Relaxed point defects in Nd2O3 (R-3c)

Each is one defect in a periodic cell, named by the atoms that it adds and removes. Nearby atoms may have rearranged, and its site needn't be the most stable one. Unless it was free, the lattice is the bulk crystal's, which may come from another functional.

One O vacancy (Nd24O35, charge +2), loosely relaxed in r2SCAN:
59
Lattice="6.094 -7.0368 -5.1907 -3.047 8.796 -5.1907 6.094 7.0368 5.1907" pbc="T T T"
O 4.354 3.429 -9.015
Nd 2.873 1.733 -8.334
O 2.29 3.193 -6.526
O 5.185 5.553 -6.55
O 5.189 -2.054 -6.425
Nd 3.034 5.263 -5.662
Nd 6.18 -0.164 -5.527
Nd 0.029 7.031 -4.781
Nd 6.028 7.007 -4.81
Nd 6.112 -3.616 -4.725
Nd 2.886 1.763 -4.645
O 4.341 0.05 -3.953
O 6.924 1.533 -3.965
O 3.983 3.728 -3.979
O 6.963 -1.524 -3.939
O 0.817 1.546 -3.878
O 1.28 5.209 -3.937
O 7.382 5.348 -3.855
O 3.879 6.784 -3.93
O 6.89 8.997 -3.903
O 4.353 10.566 -3.869
O 3.961 -3.804 -3.848
O -2.106 6.821 -3.818
O 0.855 9.03 -3.837
Nd 3.079 -1.763 -3.05
Nd -0.052 3.533 -2.967
Nd 6.115 3.538 -3.019
Nd 3.061 8.786 -3.017
Nd 0.097 10.71 -2.259
Nd 3.055 5.253 -2.216
Nd 6.067 0.041 -2.147
Nd 9.133 5.281 -2.129
Nd 6.07 10.577 -2.141
O 8.251 -0.208 -1.356
O 4.815 -1.745 -1.326
O 2.199 -0.231 -1.341
O 5.205 2.011 -1.279
O 1.772 3.5 -1.288
O 7.84 3.519 -1.275
O 5.206 5.038 -1.3
O 2.173 7.238 -1.298
O 8.394 7.355 -1.271
O 4.794 8.8 -1.299
O 2.18 10.354 -1.294
O 5.21 12.574 -1.306
O 11.343 1.945 -1.223
Nd 6.079 7.024 -0.464
Nd 3.044 1.728 -0.443
Nd 9.134 1.761 -0.425
Nd 3.064 12.34 -0.382
Nd 6.116 3.531 0.435
Nd 3.044 8.821 0.409
O 7.012 5.547 1.247
O 3.917 3.291 1.345
O 4.371 7.064 1.258
O 3.891 10.804 1.334
Nd 3.056 5.371 2.143
Nd 6.107 7.015 3.005
O 4.794 5.271 3.884

One O vacancy (Nd24O35), loosely relaxed in r2SCAN:
59
Lattice="6.094 -7.0368 -5.1907 -3.047 8.796 -5.1907 6.094 7.0368 5.1907" pbc="T T T"
O 4.343 3.494 -9.095
Nd 3.029 1.748 -8.235
O 5.216 -2.002 -6.469
O 2.157 3.267 -6.474
O 5.223 5.506 -6.497
O 1.752 7.022 -6.474
Nd 6.136 -0.042 -5.576
Nd 3.052 5.255 -5.622
Nd 6.088 -3.549 -4.757
Nd 6.091 7.024 -4.767
Nd 3.028 1.761 -4.746
Nd 0.004 7.06 -4.736
O 3.926 -3.769 -3.885
O 6.936 -1.54 -3.868
O 4.336 0.016 -3.879
O 0.856 1.519 -3.899
O 7.023 1.472 -3.851
O 3.9 3.739 -3.877
O 1.286 5.284 -3.889
O 7.388 5.271 -3.901
O -2.193 6.811 -3.914
O 3.927 6.785 -3.899
O 6.948 9.034 -3.883
O 0.932 9.076 -3.942
Nd 6.096 3.494 -3.064
Nd 3.053 -1.763 -3.011
Nd -0.003 3.529 -3.014
Nd 3.066 8.79 -3.024
Nd 3.058 5.271 -2.171
Nd 9.142 5.287 -2.166
Nd 0.043 10.591 -2.215
Nd 6.09 10.559 -2.164
Nd 6.079 -0.002 -2.131
O 2.165 -0.238 -1.304
O 8.256 -0.244 -1.284
O 5.21 2.013 -1.319
O 11.306 1.986 -1.291
O 1.747 3.526 -1.296
O 7.85 3.52 -1.305
O 5.234 5.042 -1.326
O 2.177 7.266 -1.288
O 8.255 7.285 -1.317
O 4.808 8.795 -1.302
O 2.177 10.323 -1.309
O 5.223 12.562 -1.288
Nd 3.044 1.759 -0.459
Nd 9.13 1.758 -0.427
Nd 6.091 7.037 -0.436
Nd 3.058 12.324 -0.43
Nd 6.089 3.526 0.404
Nd 3.06 8.81 0.421
O 7.371 1.77 1.291
O 3.898 3.304 1.27
O 6.981 5.518 1.286
O 4.328 7.037 1.288
O 3.931 10.807 1.298
Nd 3.032 5.302 2.167
Nd 6.092 7.034 3.01
O 4.795 5.272 3.878

One O vacancy (Nd24O35, charge -2, atomic moments summing to 0.9 μB), loosely relaxed in r2SCAN:
59
Lattice="6.094 -7.0368 -5.1907 -3.047 8.796 -5.1907 6.094 7.0368 5.1907" pbc="T T T"
Nd 3.07 1.729 -8.251
O 5.196 -2.007 -6.468
O 5.21 5.503 -6.491
O 1.758 7.022 -6.452
O 2.138 3.292 -6.449
Nd 6.106 0.043 -5.602
Nd 3.05 5.263 -5.587
Nd 6.08 -3.503 -4.76
Nd 3.043 1.766 -4.78
Nd 6.118 7.012 -4.745
Nd -0.014 7.105 -4.647
O 1.046 9.147 -4.068
O -2.261 6.758 -3.963
O 7.403 -5.272 -3.909
O 3.917 -3.757 -3.882
O 4.319 -0.001 -3.877
O 0.844 1.508 -3.859
O 7.385 5.215 -3.944
O 3.956 6.78 -3.871
O 6.914 9.04 -3.889
O 6.948 -1.554 -3.849
O 7.109 1.414 -3.77
O 3.797 3.775 -3.813
O 1.278 5.335 -3.85
Nd 6.055 3.447 -3.173
Nd 3.045 -1.761 -2.962
Nd 0.019 3.544 -3.017
Nd 3.084 8.795 -3.027
Nd 9.13 5.284 -2.193
Nd 0.045 10.528 -2.215
Nd 6.115 10.547 -2.167
Nd 6.092 -0.019 -2.138
Nd 3.058 5.286 -2.128
O 5.203 2.024 -1.386
O 8.167 7.248 -1.383
O 2.149 -0.234 -1.272
O 11.285 2.008 -1.307
O 7.862 3.497 -1.336
O 1.725 3.552 -1.278
O 5.244 5.061 -1.337
O 2.212 7.29 -1.262
O 4.837 8.795 -1.288
O 2.216 10.304 -1.337
O 5.24 12.545 -1.274
O 8.249 -0.265 -1.24
Nd 3.05 1.786 -0.48
Nd 3.064 12.311 -0.467
Nd 9.126 1.75 -0.432
Nd 6.101 7.038 -0.401
Nd 6.095 3.525 0.34
Nd 3.073 8.799 0.438
O 3.924 3.336 1.222
O 7.364 1.787 1.284
O 6.976 5.493 1.311
O 4.309 7.025 1.325
O 3.96 10.803 1.276
Nd 3.028 5.257 2.184
Nd 6.074 7.041 3.049
O 4.782 5.254 3.872

One O vacancy (Nd24O35, charge -4), relaxed in r2SCAN:
59
Lattice="6.094 -7.0368 -5.1907 -3.047 8.796 -5.1907 6.094 7.0368 5.1907" pbc="T T T"
Nd 3.205 1.715 -8.175
O 5.189 -2.024 -6.484
O 5.217 5.55 -6.464
O 2.162 3.258 -6.433
O 1.806 6.979 -6.448
Nd 6.013 0.127 -5.65
Nd 3.097 5.212 -5.538
Nd 6.076 -3.471 -4.766
Nd 3.037 1.691 -4.794
Nd 6.166 7.025 -4.709
Nd -0.003 7.15 -4.604
O 1.163 9.188 -4.187
O 7.375 5.171 -3.989
O -2.29 6.753 -4.007
O 7.46 -5.186 -3.944
O 3.918 -3.758 -3.871
O 4.286 -0.067 -3.851
O 6.964 9.071 -3.946
O 6.974 -1.548 -3.843
O 7.088 1.428 -3.771
O 0.801 1.496 -3.812
O 1.27 5.37 -3.824
O 3.998 6.756 -3.828
O 3.707 3.757 -3.73
Nd 5.993 3.442 -3.228
Nd 9.119 -1.805 -2.978
Nd 0.012 3.559 -3.022
Nd 3.101 8.78 -3.024
Nd 3.038 -1.803 -2.905
Nd 0.079 10.526 -2.268
Nd 6.094 -0.04 -2.151
Nd 9.124 5.351 -2.198
Nd 6.167 10.49 -2.188
Nd 3.035 5.297 -2.082
O 7.929 7.253 -1.549
O 5.222 2.025 -1.432
O 2.215 10.29 -1.357
O 11.285 2.026 -1.313
O 7.888 3.523 -1.325
O 1.699 3.562 -1.281
O 5.22 5.06 -1.312
O 2.207 7.31 -1.258
O 4.828 8.812 -1.264
O 5.264 12.477 -1.261
O 1.751 14.042 -1.308
O 8.241 -0.253 -1.221
O 2.146 -0.238 -1.249
Nd 3.058 1.811 -0.509
Nd 3.085 12.29 -0.48
Nd 9.141 1.758 -0.448
Nd 6.063 7.037 -0.355
Nd 6.116 3.51 0.301
Nd 3.039 8.795 0.451
O 3.946 3.374 1.155
O 7.386 1.775 1.285
O 6.971 5.468 1.344
O 3.944 10.8 1.273
O 4.259 7.055 1.396
Nd 6.067 7.054 3.079

One O vacancy (Nd24O35, charge -3, atomic moments summing to 0.5 μB), loosely relaxed in r2SCAN:
59
Lattice="6.094 -7.0368 -5.1907 -3.047 8.796 -5.1907 6.094 7.0368 5.1907" pbc="T T T"
Nd 3.084 1.738 -8.271
O 5.192 -2.027 -6.473
O 2.128 3.287 -6.453
O 5.205 5.527 -6.483
O 1.769 7.002 -6.442
Nd 6.097 0.085 -5.595
Nd 3.06 5.239 -5.556
Nd 6.075 -3.478 -4.76
Nd 3.08 1.747 -4.834
Nd 6.127 7.007 -4.742
Nd -0.037 7.113 -4.621
O 1.068 9.148 -4.09
O 7.374 5.184 -3.972
O -2.315 6.753 -4.023
O 7.413 -5.247 -3.907
O 3.917 -3.76 -3.874
O 4.322 -0.033 -3.872
O 3.967 6.774 -3.851
O 6.899 9.044 -3.9
O 6.959 -1.554 -3.834
O 0.865 1.511 -3.833
O 3.714 3.774 -3.754
O 1.26 5.361 -3.824
O 7.14 1.401 -3.733
Nd 6.016 3.426 -3.22
Nd 0.031 3.545 -3.011
Nd 3.087 8.796 -3.032
Nd 3.045 -1.772 -2.941
Nd 9.142 5.306 -2.219
Nd 0.034 10.502 -2.206
Nd 6.121 10.536 -2.173
Nd 6.097 -0.033 -2.131
Nd 3.053 5.295 -2.096
O 5.203 2.02 -1.403
O 8.125 7.254 -1.426
O 2.156 -0.232 -1.261
O 11.286 2.009 -1.304
O 7.888 3.508 -1.341
O 1.723 3.56 -1.256
O 5.244 5.081 -1.331
O 2.203 7.317 -1.258
O 4.839 8.794 -1.284
O 2.211 10.285 -1.346
O 5.237 12.529 -1.279
O 8.249 -0.266 -1.226
Nd 3.057 1.793 -0.473
Nd 3.056 12.298 -0.497
Nd 9.13 1.753 -0.44
Nd 6.11 7.048 -0.384
Nd 6.107 3.532 0.304
Nd 3.072 8.803 0.446
O 3.945 3.346 1.204
O 7.363 1.791 1.279
O 6.984 5.491 1.313
O 4.312 7.039 1.346
O 3.977 10.808 1.256
Nd 3.035 5.24 2.192
Nd 6.08 7.047 3.062
O 4.783 5.251 3.862

One O vacancy (Nd24O35, charge -1, atomic moments summing to 0.4 μB), relaxed in r2SCAN:
59
Lattice="6.094 -7.0368 -5.1907 -3.047 8.796 -5.1907 6.094 7.0368 5.1907" pbc="T T T"
O 4.34 3.495 -9.097
Nd 3.026 1.74 -8.257
O 5.195 -2.014 -6.461
O 2.161 3.265 -6.468
O 5.208 5.512 -6.501
O 1.754 7.018 -6.452
Nd 6.128 0.012 -5.58
Nd 3.044 5.258 -5.592
Nd 6.084 -3.52 -4.752
Nd 6.102 7.013 -4.767
Nd 3.025 1.769 -4.728
Nd -0.028 7.086 -4.669
O -2.286 6.798 -3.984
O 1 9.116 -4.018
O 3.921 -3.763 -3.879
O 6.943 -1.552 -3.855
O 4.332 0.018 -3.865
O 0.848 1.519 -3.879
O 7.377 5.239 -3.928
O 1.269 5.312 -3.864
O 3.944 6.779 -3.881
O 6.937 9.035 -3.892
O 7.1 1.426 -3.783
O 3.801 3.755 -3.809
Nd 6.066 3.459 -3.145
Nd 3.055 -1.762 -2.976
Nd 0.01 3.544 -3.002
Nd 3.077 8.796 -3.033
Nd 9.136 5.286 -2.196
Nd 0.033 10.539 -2.205
Nd 6.105 10.56 -2.164
Nd 6.091 -0.014 -2.13
Nd 3.054 5.284 -2.135
O 5.205 2.02 -1.361
O 8.26 -0.254 -1.26
O 2.153 -0.233 -1.284
O 11.302 1.983 -1.294
O 1.736 3.546 -1.272
O 7.864 3.511 -1.336
O 5.246 5.058 -1.342
O 2.188 7.296 -1.274
O 8.261 7.287 -1.321
O 4.833 8.791 -1.304
O 2.191 10.295 -1.324
O 5.228 12.552 -1.279
Nd 3.05 1.773 -0.458
Nd 3.048 12.313 -0.468
Nd 9.129 1.759 -0.437
Nd 6.111 7.035 -0.435
Nd 6.095 3.529 0.356
Nd 3.079 8.803 0.431
O 3.921 3.32 1.25
O 7.377 1.783 1.286
O 6.99 5.509 1.289
O 4.34 7.02 1.287
O 3.954 10.814 1.279
Nd 3.031 5.273 2.172
Nd 6.086 7.032 3.019
O 4.789 5.269 3.867

One O vacancy (Nd24O35, charge +1, atomic moments summing to 0.3 μB), loosely relaxed in r2SCAN:
59
Lattice="6.094 -7.0368 -5.1907 -3.047 8.796 -5.1907 6.094 7.0368 5.1907" pbc="T T T"
O 4.345 3.463 -9.065
Nd 2.961 1.744 -8.269
O 5.209 -2.022 -6.456
O 2.215 3.23 -6.503
O 5.206 5.52 -6.524
Nd 6.149 -0.084 -5.561
Nd 3.042 5.256 -5.637
Nd 0.015 7.034 -4.76
Nd 6.066 7.013 -4.791
Nd 6.099 -3.578 -4.746
Nd 2.971 1.752 -4.709
O 3.941 -3.788 -3.872
O 6.954 -1.52 -3.922
O 4.341 0.026 -3.904
O 0.863 1.528 -3.888
O 6.977 1.501 -3.897
O 3.942 3.732 -3.921
O 1.287 5.244 -3.912
O 7.384 5.3 -3.879
O -2.154 6.81 -3.872
O 3.912 6.78 -3.912
O 0.893 9.043 -3.895
O 6.945 9.008 -3.896
O 4.345 10.553 -3.887
Nd 3.065 -1.769 -3.03
Nd -0.021 3.528 -2.995
Nd 6.107 3.512 -3.028
Nd 3.061 8.779 -3.02
Nd 3.055 5.258 -2.192
Nd 0.057 10.626 -2.23
Nd 6.084 10.564 -2.155
Nd 6.078 0.013 -2.137
Nd 9.139 5.277 -2.15
O 4.808 -1.768 -1.305
O 2.184 -0.242 -1.317
O 8.261 -0.234 -1.32
O 5.211 2.002 -1.293
O 11.326 1.968 -1.267
O 1.761 3.508 -1.293
O 7.848 3.515 -1.285
O 5.216 5.032 -1.304
O 2.175 7.251 -1.291
O 8.321 7.31 -1.286
O 4.807 8.791 -1.298
O 2.174 10.332 -1.303
O 5.218 12.559 -1.298
Nd 3.046 1.741 -0.446
Nd 9.139 1.754 -0.427
Nd 6.091 7.019 -0.448
Nd 3.06 12.326 -0.407
Nd 6.099 3.519 0.426
Nd 3.054 8.813 0.417
O 3.907 3.279 1.32
O 6.994 5.523 1.274
O 4.357 7.048 1.275
O 3.914 10.799 1.317
Nd 3.045 5.326 2.152
Nd 6.103 7.021 3.011
O 4.799 5.265 3.877

One O vacancy (Nd24O35, charge +2), loosely relaxed in HSE06:
59
Lattice="6.094 -7.0368 -5.1907 -3.047 8.796 -5.1907 6.094 7.0368 5.1907" pbc="T T T"
O 4.347 3.434 -9.015
Nd 2.855 1.739 -8.322
O 2.283 3.193 -6.517
O 5.19 5.543 -6.533
O 5.194 -2.046 -6.437
Nd 3.033 5.257 -5.644
Nd 6.208 -0.198 -5.487
Nd 0.023 7.033 -4.785
Nd 6.039 6.999 -4.814
Nd 6.1 -3.634 -4.744
Nd 2.869 1.752 -4.652
O 4.337 0.044 -3.951
O 6.941 1.527 -3.956
O 3.975 3.71 -3.974
O 3.954 -3.795 -3.854
O 6.969 -1.547 -3.927
O 0.827 1.549 -3.868
O 1.276 5.224 -3.928
O 7.376 5.331 -3.863
O 3.894 6.781 -3.922
O 6.9 8.994 -3.909
O 4.345 10.56 -3.873
O -2.112 6.836 -3.821
O 0.867 9.035 -3.848
Nd 3.076 -1.76 -3.03
Nd -0.043 3.543 -2.963
Nd 6.109 3.529 -3.016
Nd 3.059 8.775 -3.009
Nd 0.126 10.749 -2.303
Nd 3.054 5.246 -2.224
Nd 6.059 10.583 -2.161
Nd 6.059 0.04 -2.144
Nd 9.133 5.285 -2.145
O 4.818 -1.744 -1.318
O 2.197 -0.222 -1.338
O 8.238 -0.207 -1.346
O 5.198 2 -1.284
O 1.774 3.497 -1.29
O 7.846 3.515 -1.281
O 5.208 5.047 -1.311
O 2.177 7.227 -1.293
O 8.388 7.353 -1.277
O 4.798 8.8 -1.302
O 2.183 10.364 -1.301
O 5.207 12.567 -1.301
O 11.329 1.945 -1.233
Nd 3.04 1.731 -0.449
Nd 9.13 1.757 -0.42
Nd 6.064 7.021 -0.443
Nd 3.06 12.351 -0.375
Nd 6.125 3.532 0.41
Nd 3.047 8.836 0.397
O 3.927 3.316 1.332
O 7.008 5.539 1.252
O 4.361 7.068 1.262
O 3.904 10.81 1.326
Nd 3.055 5.382 2.171
Nd 6.11 7.018 3.003
O 4.8 5.279 3.883

One O vacancy (Nd24O35, charge +1, atomic moments summing to 0.3 μB), loosely relaxed in HSE06:
59
Lattice="6.094 -7.0368 -5.1907 -3.047 8.796 -5.1907 6.094 7.0368 5.1907" pbc="T T T"
O 4.343 3.466 -9.061
Nd 2.948 1.747 -8.264
O 5.209 -2.021 -6.457
O 2.205 3.234 -6.501
O 5.208 5.519 -6.52
O 1.766 7.027 -6.492
Nd 3.047 5.253 -5.625
Nd 6.176 -0.124 -5.526
Nd 6.097 -3.586 -4.758
Nd 0.011 7.04 -4.769
Nd 6.067 7.012 -4.797
Nd 2.956 1.746 -4.711
O 3.943 -3.782 -3.873
O 6.962 -1.546 -3.902
O 4.335 0.018 -3.908
O 0.862 1.533 -3.885
O 6.984 1.499 -3.898
O 3.938 3.718 -3.92
O 1.281 5.248 -3.911
O 7.378 5.297 -3.88
O -2.155 6.822 -3.873
O 3.916 6.784 -3.91
O 0.898 9.044 -3.894
O 6.946 9.006 -3.898
O 4.336 10.552 -3.89
Nd 3.062 -1.77 -3.016
Nd -0.021 3.528 -2.985
Nd 6.103 3.506 -3.027
Nd 3.062 8.777 -3.009
Nd 0.087 10.666 -2.262
Nd 3.058 5.255 -2.204
Nd 9.143 5.284 -2.164
Nd 6.074 10.566 -2.17
Nd 6.076 0.01 -2.147
O 2.179 -0.234 -1.32
O 8.254 -0.23 -1.317
O 5.209 1.995 -1.296
O 11.316 1.964 -1.267
O 1.766 3.507 -1.293
O 7.856 3.517 -1.293
O 5.217 5.037 -1.31
O 2.174 7.24 -1.291
O 8.306 7.306 -1.288
O 4.81 8.792 -1.3
O 2.178 10.341 -1.307
O 5.213 12.553 -1.295
Nd 3.046 1.74 -0.442
Nd 9.133 1.755 -0.418
Nd 6.077 7.02 -0.432
Nd 3.059 12.328 -0.395
Nd 6.11 3.521 0.407
Nd 3.055 8.815 0.405
O 3.918 3.301 1.304
O 6.993 5.519 1.274
O 4.346 7.05 1.28
O 3.919 10.796 1.316
Nd 3.05 5.332 2.171
Nd 6.101 7.024 3.001
O 4.807 5.27 3.882

One O vacancy (Nd24O35), relaxed in HSE06:
59
Lattice="6.094 -7.0368 -5.1907 -3.047 8.796 -5.1907 6.094 7.0368 5.1907" pbc="T T T"
O 4.341 3.492 -9.089
Nd 3.011 1.747 -8.239
O 5.213 -2.008 -6.467
O 2.15 3.268 -6.474
O 5.221 5.509 -6.498
O 1.757 7.025 -6.474
Nd 6.159 -0.082 -5.55
Nd 3.051 5.252 -5.615
Nd 6.089 -3.557 -4.765
Nd 6.088 7.025 -4.778
Nd 3.013 1.758 -4.741
Nd 0.004 7.059 -4.746
O 3.929 -3.765 -3.884
O 6.948 -1.561 -3.857
O 4.331 0.01 -3.881
O 0.851 1.523 -3.895
O 7.021 1.476 -3.86
O 3.901 3.729 -3.879
O 1.279 5.28 -3.89
O 7.38 5.273 -3.9
O -2.189 6.821 -3.913
O 3.929 6.789 -3.9
O 6.94 9.03 -3.884
O 0.931 9.073 -3.936
Nd 6.095 3.493 -3.054
Nd 3.051 -1.765 -2.999
Nd -0.005 3.528 -3.001
Nd 3.064 8.788 -3.014
Nd 3.06 5.266 -2.186
Nd 9.142 5.294 -2.175
Nd 0.071 10.631 -2.237
Nd 6.086 10.561 -2.176
Nd 6.081 -0.003 -2.148
O 2.164 -0.23 -1.306
O 8.252 -0.236 -1.287
O 5.208 2.005 -1.319
O 11.299 1.978 -1.289
O 1.753 3.522 -1.297
O 7.858 3.521 -1.309
O 5.229 5.047 -1.327
O 2.178 7.255 -1.287
O 8.246 7.284 -1.317
O 4.811 8.797 -1.302
O 2.182 10.334 -1.312
O 5.217 12.557 -1.289
Nd 3.046 1.759 -0.447
Nd 9.127 1.759 -0.416
Nd 6.087 7.037 -0.426
Nd 3.058 12.329 -0.414
Nd 6.098 3.53 0.387
Nd 3.059 8.812 0.41
O 7.362 1.769 1.289
O 3.912 3.324 1.259
O 6.983 5.515 1.288
O 4.322 7.04 1.29
O 3.932 10.802 1.302
Nd 3.04 5.308 2.18
Nd 6.091 7.035 3.001
O 4.802 5.276 3.883

One O vacancy (Nd24O35, charge -1, atomic moments summing to 0.4 μB), relaxed in HSE06:
59
Lattice="6.094 -7.0368 -5.1907 -3.047 8.796 -5.1907 6.094 7.0368 5.1907" pbc="T T T"
O 4.336 3.491 -9.09
Nd 3.024 1.738 -8.245
O 5.196 -2.027 -6.461
O 2.147 3.268 -6.466
O 5.208 5.524 -6.504
O 1.765 7.021 -6.461
Nd 6.133 -0.01 -5.575
Nd 3.047 5.258 -5.592
Nd 6.088 -3.528 -4.762
Nd 6.093 7.02 -4.781
Nd 3.026 1.767 -4.74
Nd -0.023 7.085 -4.682
O -2.277 6.807 -3.973
O 0.991 9.108 -4.001
O 3.929 -3.761 -3.872
O 6.953 -1.564 -3.858
O 4.327 0.012 -3.872
O 0.855 1.525 -3.879
O 7.366 5.247 -3.921
O 1.259 5.304 -3.871
O 3.94 6.788 -3.887
O 6.943 9.029 -3.89
O 7.09 1.435 -3.801
O 3.81 3.747 -3.821
Nd 6.068 3.459 -3.131
Nd 3.053 -1.765 -2.962
Nd 0.004 3.538 -2.989
Nd 3.071 8.799 -3.019
Nd 6.097 -0.01 -2.153
Nd 3.062 5.275 -2.16
Nd 9.138 5.287 -2.197
Nd 0.036 10.56 -2.208
Nd 6.098 10.561 -2.177
O 5.205 2.013 -1.36
O 2.152 -0.226 -1.286
O 8.259 -0.239 -1.265
O 11.298 1.967 -1.292
O 1.745 3.538 -1.276
O 7.875 3.513 -1.325
O 5.237 5.065 -1.333
O 2.187 7.28 -1.275
O 8.244 7.283 -1.324
O 4.835 8.795 -1.304
O 2.191 10.31 -1.328
O 5.217 12.546 -1.286
Nd 3.057 1.766 -0.436
Nd 9.132 1.759 -0.421
Nd 6.1 7.038 -0.424
Nd 3.053 12.321 -0.441
Nd 6.1 3.532 0.344
Nd 3.07 8.802 0.416
O 3.929 3.33 1.25
O 7.369 1.776 1.281
O 6.993 5.51 1.287
O 4.334 7.032 1.29
O 3.95 10.804 1.29
Nd 3.039 5.278 2.181
Nd 6.089 7.036 3.003
O 4.798 5.274 3.871

One O vacancy (Nd24O35, charge -2, atomic moments summing to 0.9 μB), relaxed in HSE06:
59
Lattice="6.094 -7.0368 -5.1907 -3.047 8.796 -5.1907 6.094 7.0368 5.1907" pbc="T T T"
Nd 3.074 1.723 -8.227
O 5.196 -2.021 -6.47
O 5.209 5.516 -6.491
O 1.767 7.026 -6.458
O 2.129 3.297 -6.441
Nd 6.103 0.027 -5.6
Nd 3.052 5.262 -5.582
Nd 6.086 -3.51 -4.769
Nd 3.042 1.767 -4.779
Nd 6.11 7.024 -4.755
Nd -0.014 7.102 -4.663
O 1.039 9.138 -4.052
O -2.257 6.767 -3.953
O 7.401 -5.277 -3.901
O 3.927 -3.753 -3.877
O 4.314 -0.009 -3.879
O 0.837 1.513 -3.861
O 7.373 5.222 -3.941
O 1.265 5.327 -3.855
O 3.95 6.794 -3.878
O 6.925 9.037 -3.891
O 6.958 -1.566 -3.849
O 7.099 1.424 -3.786
O 3.805 3.775 -3.822
Nd 6.053 3.448 -3.157
Nd 0.01 3.533 -3.003
Nd 3.081 8.803 -3.015
Nd 3.043 -1.767 -2.948
Nd 6.098 -0.015 -2.159
Nd 3.065 5.282 -2.151
Nd 9.131 5.284 -2.197
Nd 6.119 10.543 -2.18
Nd 0.049 10.551 -2.219
O 5.201 2.017 -1.383
O 8.151 7.234 -1.384
O 2.141 -0.228 -1.274
O 11.286 1.988 -1.3
O 1.735 3.545 -1.282
O 7.872 3.496 -1.328
O 5.234 5.067 -1.328
O 2.21 7.279 -1.27
O 4.839 8.8 -1.291
O 2.215 10.318 -1.338
O 5.229 12.535 -1.282
O 8.249 -0.25 -1.246
Nd 3.054 1.777 -0.458
Nd 9.131 1.752 -0.418
Nd 6.1 7.044 -0.4
Nd 3.07 12.316 -0.443
Nd 6.1 3.529 0.329
Nd 3.065 8.792 0.422
O 3.931 3.346 1.219
O 7.362 1.783 1.278
O 6.982 5.494 1.308
O 4.303 7.029 1.323
O 3.953 10.79 1.282
Nd 3.036 5.262 2.194
Nd 6.075 7.046 3.025
O 4.794 5.265 3.882

One O vacancy (Nd24O35, charge -3, atomic moments summing to 0.5 μB), loosely relaxed in HSE06:
59
Lattice="6.094 -7.0368 -5.1907 -3.047 8.796 -5.1907 6.094 7.0368 5.1907" pbc="T T T"
Nd 3.101 1.718 -8.227
O 5.186 -2.055 -6.47
O 5.199 5.543 -6.489
O 1.782 7.017 -6.454
O 2.119 3.293 -6.436
Nd 6.088 0.08 -5.598
Nd 3.059 5.25 -5.56
Nd 6.088 -3.482 -4.77
Nd 3.079 1.761 -4.818
Nd 6.115 7.017 -4.763
Nd -0.037 7.115 -4.62
O 1.062 9.139 -4.071
O 7.354 5.195 -3.964
O -2.317 6.754 -4.005
O 7.405 -5.26 -3.893
O 3.934 -3.754 -3.865
O 4.318 -0.04 -3.883
O 3.958 6.796 -3.864
O 6.91 9.035 -3.905
O 6.975 -1.566 -3.84
O 7.132 1.413 -3.759
O 0.835 1.519 -3.837
O 3.732 3.798 -3.772
O 1.239 5.348 -3.836
Nd 6.016 3.421 -3.222
Nd 0.019 3.538 -2.992
Nd 3.081 8.813 -3.02
Nd 3.048 -1.777 -2.921
Nd 6.11 -0.029 -2.164
Nd 9.139 5.297 -2.214
Nd 0.034 10.509 -2.207
Nd 6.13 10.534 -2.19
Nd 3.058 5.293 -2.125
O 5.202 2.016 -1.409
O 8.119 7.229 -1.41
O 2.144 -0.225 -1.255
O 11.294 1.974 -1.292
O 7.904 3.505 -1.318
O 1.735 3.552 -1.261
O 5.221 5.09 -1.313
O 2.195 7.309 -1.265
O 4.848 8.8 -1.292
O 2.207 10.298 -1.348
O 5.219 12.52 -1.292
O 8.253 -0.245 -1.241
Nd 3.059 12.306 -0.466
Nd 3.065 1.785 -0.438
Nd 9.14 1.753 -0.422
Nd 6.11 7.053 -0.388
Nd 6.114 3.541 0.289
Nd 3.07 8.79 0.427
O 3.956 3.356 1.2
O 7.361 1.785 1.267
O 6.998 5.497 1.306
O 4.301 7.038 1.339
O 3.964 10.79 1.269
Nd 3.045 5.235 2.199
Nd 6.084 7.05 3.025
O 4.796 5.265 3.869

One O vacancy (Nd24O35, charge -4), relaxed in HSE06:
59
Lattice="6.094 -7.0368 -5.1907 -3.047 8.796 -5.1907 6.094 7.0368 5.1907" pbc="T T T"
Nd 3.225 1.689 -8.123
O 5.19 -2.051 -6.476
O 5.21 5.57 -6.473
O 1.817 6.993 -6.464
O 2.143 3.259 -6.417
Nd 6 0.113 -5.657
Nd 3.1 5.217 -5.55
Nd 6.092 -3.481 -4.772
Nd 3.039 1.701 -4.78
Nd 6.15 7.036 -4.733
Nd 0 7.15 -4.609
O 1.148 9.174 -4.162
O 7.355 5.192 -3.98
O -2.278 6.748 -3.984
O 7.464 -5.195 -3.932
O 3.936 -3.752 -3.859
O 6.941 9.061 -3.934
O 6.987 -1.572 -3.835
O 4.28 -0.061 -3.846
O 7.076 1.445 -3.802
O 0.774 1.504 -3.815
O 3.739 3.785 -3.756
O 1.249 5.356 -3.836
O 3.986 6.783 -3.849
Nd 5.998 3.444 -3.222
Nd -0.002 3.551 -2.997
Nd 3.095 8.796 -3.015
Nd 3.043 -1.805 -2.895
Nd 0.075 10.532 -2.268
Nd 6.105 -0.038 -2.184
Nd 9.126 5.345 -2.188
Nd 6.165 10.493 -2.2
Nd 3.04 5.294 -2.117
O 7.921 7.222 -1.527
O 5.225 2.023 -1.434
O 2.208 10.301 -1.357
O 11.292 1.991 -1.299
O 7.903 3.519 -1.299
O 1.718 3.555 -1.283
O 5.201 5.069 -1.302
O 2.212 7.3 -1.276
O 4.835 8.818 -1.277
O 5.235 12.478 -1.288
O 1.763 14.051 -1.301
O 2.139 -0.23 -1.248
O 8.248 -0.224 -1.244
Nd 3.069 1.799 -0.471
Nd 9.15 1.758 -0.421
Nd 6.065 7.047 -0.366
Nd 3.087 12.294 -0.443
Nd 6.121 3.527 0.288
Nd 3.031 8.775 0.427
O 3.959 3.378 1.161
O 7.375 1.776 1.274
O 6.99 5.48 1.326
O 3.936 10.778 1.279
O 4.25 7.053 1.384
Nd 3.035 5.231 2.219
Nd 6.072 7.05 3.044
